Relaxed structures: CrAg3Te4

The Cr and Ag atoms of CrAg3Te4 were arranged in different patterns on the sites that they share. All patterns used one cell of 16 atoms with 8 of these sites, and the atoms and the lattice relaxed.

CrAg3Te4 (P-43m), spin-polarized, relaxed in r2SCAN (VASP):
{"group": "P-43m", "cell": {"a": 6.451}, "sites": [["Ag", "3c", 0, 0.5, 0.5], ["Cr", "1b", 0.5, 0.5, 0.5], ["Te", "4e", 0.2652, 0.2652, 0.7348]]}

CrAg3Te4 (Imm2), spin-polarized, relaxed in PBEsol (VASP):
{"group": "Imm2", "cell": {"a": 8.416, "b": 8.678, "c": 11.97}, "sites": [["Ag", "2b", 0, 0.5, 0.0158], ["Ag", "2b", 0, 0.5, 0.2503], ["Ag", "8e", 0.2389, 0.2643, 0.2461], ["Cr", "2b", 0, 0.5, 0.491], ["Cr", "2b", 0, 0.5, 0.7559], ["Te", "4c", 0.2028, 0, 0.6025], ["Te", "4c", 0.2429, 0.5, 0.6185], ["Te", "4d", 0, 0.2347, 0.4025], ["Te", "4d", 0, 0.254, 0.8777]]}

CrAg3Te4 (P-42m), spin-polarized, relaxed in r2SCAN (VASP):
{"group": "P-42m", "cell": {"a": 6.095, "c": 6.178}, "sites": [["Ag", "1b", 0.5, 0.5, 0.5], ["Ag", "2f", 0, 0.5, 0.5], ["Cr", "1d", 0.5, 0.5, 0], ["Te", "4n", 0.2429, 0.2429, 0.206]]}

CrAg3Te4 (P-42m), spin-polarized, relaxed in PBEsol (VASP):
{"group": "P-42m", "cell": {"a": 5.967, "c": 5.883}, "sites": [["Ag", "1b", 0.5, 0.5, 0.5], ["Ag", "2f", 0, 0.5, 0.5], ["Cr", "1d", 0.5, 0.5, 0], ["Te", "4n", 0.2366, 0.2366, 0.1947]]}

CrAg3Te4 (Ima2), spin-polarized, relaxed in PBEsol (VASP):
{"group": "Ima2", "cell": {"a": 8.383, "b": 8.349, "c": 11.785}, "sites": [["Ag", "4a", 0, 0, 0.0003], ["Ag", "4b", 0.25, 0.7432, 0.5], ["Ag", "4b", 0.25, 0.7488, 0.2493], ["Cr", "4a", 0, 0, 0.4992], ["Te", "4b", 0.25, 0.0337, 0.3729], ["Te", "4b", 0.25, 0.042, 0.8555], ["Te", "8c", 0.0381, 0.2332, 0.6363]]}
